Relaxed structures: P63mc ZnO(11-20) on I-42m Ag2ZnSnS4(001)

1 cell of ZnO(11-20) on 1 of Ag2ZnSnS4(001), with [1-100] along [100]; the film is strained by +4.8% and −2.6% in the plane and −0.8% along its normal. The learned potential PET-MAD placed the film on the substrate, for up to three pairs of terminations. DFT then relaxed up to 6 Å on each side of the interface, with the rest of the substrate held and the rest of the film rigid, and the same atoms of each slab alone.

The strained slab of P63mc ZnO(11-20) alone (28 O and 28 Zn atoms), relaxed in r2SCAN+rVV10:
56
Lattice="5.4507 0 0 0 5.4507 0 0 0 34.56" pbc="T T F"
O 1.853 1.112 6.89
O 3.74 3.837 6.889
Zn 3.476 2.018 7.124
Zn 2.118 4.743 7.126
Zn 0.937 1.86 8.43
Zn 4.657 4.585 8.429
O 4.573 1.12 8.473
O 1.021 3.846 8.473
O 1.861 1.13 10.064
Zn 3.693 1.867 10.098
O 3.733 3.855 10.064
Zn 1.901 4.592 10.098
O 4.603 1.12 11.674
Zn 0.984 1.856 11.669
O 0.992 3.845 11.674
Zn 4.61 4.582 11.668
O 1.878 1.125 13.269
Zn 3.711 1.857 13.268
O 3.717 3.851 13.267
Zn 1.879 4.582 13.268
O 4.604 1.125 14.872
Zn 0.985 1.857 14.871
O 0.991 3.851 14.87
Zn 4.605 4.582 14.871
O 1.878 1.125 16.475
Zn 3.711 1.857 16.475
O 3.717 3.851 16.474
Zn 1.879 4.582 16.474
O 4.604 1.125 18.079
Zn 0.985 1.857 18.078
O 0.991 3.851 18.077
Zn 4.605 4.582 18.077
O 1.878 1.125 19.682
Zn 3.711 1.857 19.681
O 3.717 3.851 19.68
Zn 1.879 4.582 19.681
O 4.604 1.125 21.285
Zn 0.985 1.857 21.285
O 0.991 3.851 21.284
Zn 4.605 4.582 21.284
O 1.878 1.125 22.888
Zn 3.711 1.857 22.888
O 3.717 3.851 22.887
Zn 1.879 4.582 22.887
O 4.587 1.135 24.494
Zn 0.968 1.872 24.462
O 1.006 3.86 24.495
Zn 4.624 4.597 24.462
O 1.847 1.126 26.087
Zn 3.661 1.865 26.129
O 3.746 3.851 26.087
Zn 1.931 4.591 26.131
Zn 0.75 2.023 27.436
Zn 4.843 4.748 27.434
O 4.58 1.116 27.668
O 1.015 3.843 27.671
